Relaxed crystal structures

Rb2Sn5As6 (I-43m), relaxed in r2SCAN+rVV10:
{"group": "I-43m", "cell": {"a": 11.967}, "sites": [["Rb", "8c", 0.1563, 0.1563, 0.1563], ["Sn", "12d", 0.25, 0.5, 0], ["Sn", "8c", 0.3374, 0.3374, 0.3374], ["As", "24g", 0.3921, 0.3921, 0.1274]]}

Cd6Sn5As12 (I-43m), relaxed in r2SCAN+rVV10:
{"group": "I-43m", "cell": {"a": 11.243}, "sites": [["Cd", "12d", 0.25, 0.5, 0], ["Sn", "2a", 0, 0, 0], ["Sn", "8c", 0.3613, 0.3613, 0.3613], ["As", "24g", 0.4213, 0.4213, 0.1449]]}

Sn (I-43m), no spin, relaxed in r2SCAN+rVV10:
{"group": "I-43m", "cell": {"a": 12.064}, "sites": [["Sn", "12d", 0.25, 0.5, 0], ["Sn", "2a", 0, 0, 0], ["Sn", "8c", 0.3646, 0.3646, 0.3646], ["Sn", "24g", 0.4156, 0.4156, 0.1442]]}

Ag2Sn2Ge3P6 (I-42m), relaxed in r2SCAN:
{"group": "I-42m", "cell": {"a": 10.42, "c": 10.484}, "sites": [["Ag", "8f", 0.2007, 0, 0], ["Ge", "8g", 0.2452, 0, 0.5], ["Ge", "4d", 0, 0.5, 0.25], ["Sn", "8i", 0.2967, 0.2967, 0.3043], ["P", "8i", 0.1241, 0.1241, 0.3621], ["P", "16j", 0.3673, 0.1303, 0.1294]]}

Ag2Sn2Ge3P6 (I-42m), relaxed in r2SCAN+rVV10:
{"group": "I-42m", "cell": {"a": 10.356, "c": 10.417}, "sites": [["Ag", "8f", 0.1982, 0, 0], ["Ge", "8g", 0.2449, 0, 0.5], ["Ge", "4d", 0, 0.5, 0.25], ["Sn", "8i", 0.2972, 0.2972, 0.3045], ["P", "8i", 0.1232, 0.1232, 0.36], ["P", "16j", 0.3661, 0.1299, 0.1288]]}

Ag2Sn2Si3P6 (I-42m), relaxed in r2SCAN:
{"group": "I-42m", "cell": {"a": 10.266, "c": 10.358}, "sites": [["Ag", "8f", 0.2014, 0, 0], ["Si", "8g", 0.2452, 0, 0.5], ["Si", "4d", 0, 0.5, 0.25], ["Sn", "8i", 0.298, 0.298, 0.3043], ["P", "8i", 0.1243, 0.1243, 0.3691], ["P", "16j", 0.3741, 0.1302, 0.1292]]}

Cu2Sn2Si3P6 (I-42m), relaxed in r2SCAN:
{"group": "I-42m", "cell": {"a": 10.282, "c": 10.178}, "sites": [["Cu", "8f", 0.2595, 0, 0], ["Si", "8g", 0.2412, 0, 0.5], ["Si", "4d", 0, 0.5, 0.25], ["Sn", "8i", 0.2998, 0.2998, 0.317], ["P", "8i", 0.1233, 0.1233, 0.3644], ["P", "16j", 0.3737, 0.1332, 0.1306]]}

Ag2Sn2Si3As6 (I-42m), relaxed in r2SCAN:
{"group": "I-42m", "cell": {"a": 10.637, "c": 10.657}, "sites": [["Ag", "8f", 0.1923, 0, 0], ["Si", "8g", 0.2449, 0, 0.5], ["Si", "4d", 0, 0.5, 0.25], ["Sn", "8i", 0.2991, 0.2991, 0.3086], ["As", "8i", 0.1231, 0.1231, 0.3631], ["As", "16j", 0.3695, 0.1303, 0.1291]]}

Au2Sn2Si3P6 (I-42m), relaxed in r2SCAN+rVV10:
{"group": "I-42m", "cell": {"a": 10.09, "c": 10.339}, "sites": [["Au", "8f", 0.202, 0, 0], ["Si", "8g", 0.2461, 0, 0.5], ["Si", "4d", 0, 0.5, 0.25], ["Sn", "8i", 0.3007, 0.3007, 0.3061], ["P", "8i", 0.1237, 0.1237, 0.3666], ["P", "16j", 0.3701, 0.1284, 0.1281]]}

LiAgSn2Si3As6 (I222), relaxed in r2SCAN+rVV10:
{"group": "I222", "cell": {"a": 10.919, "b": 10.564, "c": 10.505}, "sites": [["Ag", "4e", 0.2256, 0, 0], ["Li", "4g", 0, 0.1948, 0], ["Si", "4f", 0.2452, 0, 0.5], ["Si", "4h", 0.5, 0.263, 0], ["Si", "4j", 0, 0.5, 0.2434], ["Sn", "8k", 0.2877, 0.3041, 0.3098], ["As", "8k", 0.1232, 0.119, 0.3599], ["As", "8k", 0.3765, 0.1367, 0.1343], ["As", "8k", 0.1286, 0.3673, 0.1237]]}

PdAg6Sn4Si6As12 (I-43m), relaxed in r2SCAN:
{"group": "I-43m", "cell": {"a": 10.992}, "sites": [["Pd", "2a", 0, 0, 0], ["Ag", "12e", 0.2374, 0, 0], ["Si", "12d", 0.25, 0.5, 0], ["Sn", "8c", 0.3045, 0.3045, 0.3045], ["As", "24g", 0.1333, 0.1333, 0.3773]]}

KAg3Sn4Si6As12 (R3m), relaxed in r2SCAN+rVV10:
{"group": "R3m", "cell": {"a": 15.182, "c": 9.222}, "sites": [["K", "3a", 0, 0, 0.1548], ["Ag", "9b", 0.9357, 0.0643, 0.8452], ["Sn", "3a", 0, 0, 0.5912], ["Sn", "9b", 0.867, 0.133, 0.1298], ["Si", "18c", 0.9971, 0.7488, 0.5008], ["As", "9b", 0.0823, 0.9177, 0.4158], ["As", "9b", 0.1631, 0.8369, 0.0762], ["As", "18c", 0.7471, 0.9949, 0.7554]]}

KAg3Sn4Ge3Si3As12 (R3), relaxed in r2SCAN+rVV10:
{"group": "R3", "cell": {"a": 15.286, "c": 9.279}, "sites": [["K", "3a", 0, 0, 0.1494], ["Ag", "9b", 0.9383, 0.0654, 0.8388], ["Sn", "3a", 0, 0, 0.5857], ["Sn", "9b", 0.8683, 0.135, 0.1328], ["Ge", "9b", 0.9974, 0.7495, 0.5025], ["Si", "9b", 0.2521, 0.003, 0.5001], ["As", "9b", 0.0853, 0.9218, 0.412], ["As", "9b", 0.1643, 0.8409, 0.0761], ["As", "9b", 0.7488, 0.9918, 0.7625], ["As", "9b", 0.0046, 0.2529, 0.7537]]}

KAg3Sn4Ge3Si3As12 (P1), relaxed in r2SCAN+rVV10:
{"group": "P1", "cell": {"a": 9.361, "b": 9.353, "c": 9.345, "alpha": 110.24, "beta": 109.62, "gamma": 109.01}, "sites": [["K", "1a", 0.1493, 0.1495, 0.1497], ["Ag", "1a", 0.7756, 0.9666, 0.7753], ["Ag", "1a", 0.7756, 0.7776, 0.9684], ["Ag", "1a", 0.9638, 0.7737, 0.775], ["Sn", "1a", 0.5857, 0.5866, 0.5869], ["Sn", "1a", 1.0003, 0.3991, 0.9974], ["Sn", "1a", 0.9966, 0.9971, 0.3959], ["Sn", "1a", 0.402, 1.0013, 1.0011], ["Ge", "1a", 0.4979, 0.2519, 0.7487], ["Ge", "1a", 0.4963, 0.7529, 0.2526], ["Ge", "1a", 0.7564, 0.4981, 0.2552], ["Si", "1a", 0.2521, 0.7521, 0.4997], ["Si", "1a", 0.7556, 0.2534, 0.498], ["Si", "1a", 0.2496, 0.4985, 0.7478], ["As", "1a", 0.4992, 0.2491, 0.4885], ["As", "1a", 0.493, 0.4916, 0.2488], ["As", "1a", 0.2485, 0.4965, 0.4943], ["As", "1a", 0.233, 0.7522, 0.2415], ["As", "1a", 0.2354, 0.2426, 0.7483], ["As", "1a", 0.7556, 0.2326, 0.2392], ["As", "1a", 0.5032, -0.0011, 0.7611], ["As", "1a", 0.7671, 0.5075, 0.0028], ["As", "1a", 0.0102, 0.77, 0.5115], ["As", "1a", 0.7666, 0.0083, 0.5078], ["As", "1a", 0.4997, 0.7585, -0.0036], ["As", "1a", 0.0037, 0.5041, 0.7607]]}

KAg3Sn4Ge3Si3As12 (C2), relaxed in r2SCAN+rVV10:
{"group": "I2", "cell": {"a": 11.129, "b": 10.753, "c": 10.629, "beta": 91.85}, "sites": [["K", "2a", 0, 0.1172, 0], ["Ag", "2a", 0, 0.7917, 0], ["Ag", "4c", 0.2496, 0.9913, -0.0067], ["Sn", "4c", 0.2248, 0.1978, 0.8075], ["Sn", "4c", 0.2076, 0.8042, 0.1829], ["Ge", "2b", 0.5, 0.2631, 0], ["Si", "2b", 0.5, 0.738, 0], ["Ge", "4c", 0.2557, 0.4991, 0.0008], ["Si", "4c", 0.0062, 0.4977, 0.2426], ["As", "4c", 0.373, 0.1376, 0.1376], ["As", "4c", 0.3838, 0.8608, 0.8588], ["As", "4c", 0.1319, 0.3661, 0.1276], ["As", "4c", 0.1242, 0.6309, 0.8726], ["As", "4c", 0.122, 0.128, 0.3603], ["As", "4c", 0.1216, 0.8863, 0.646]]}
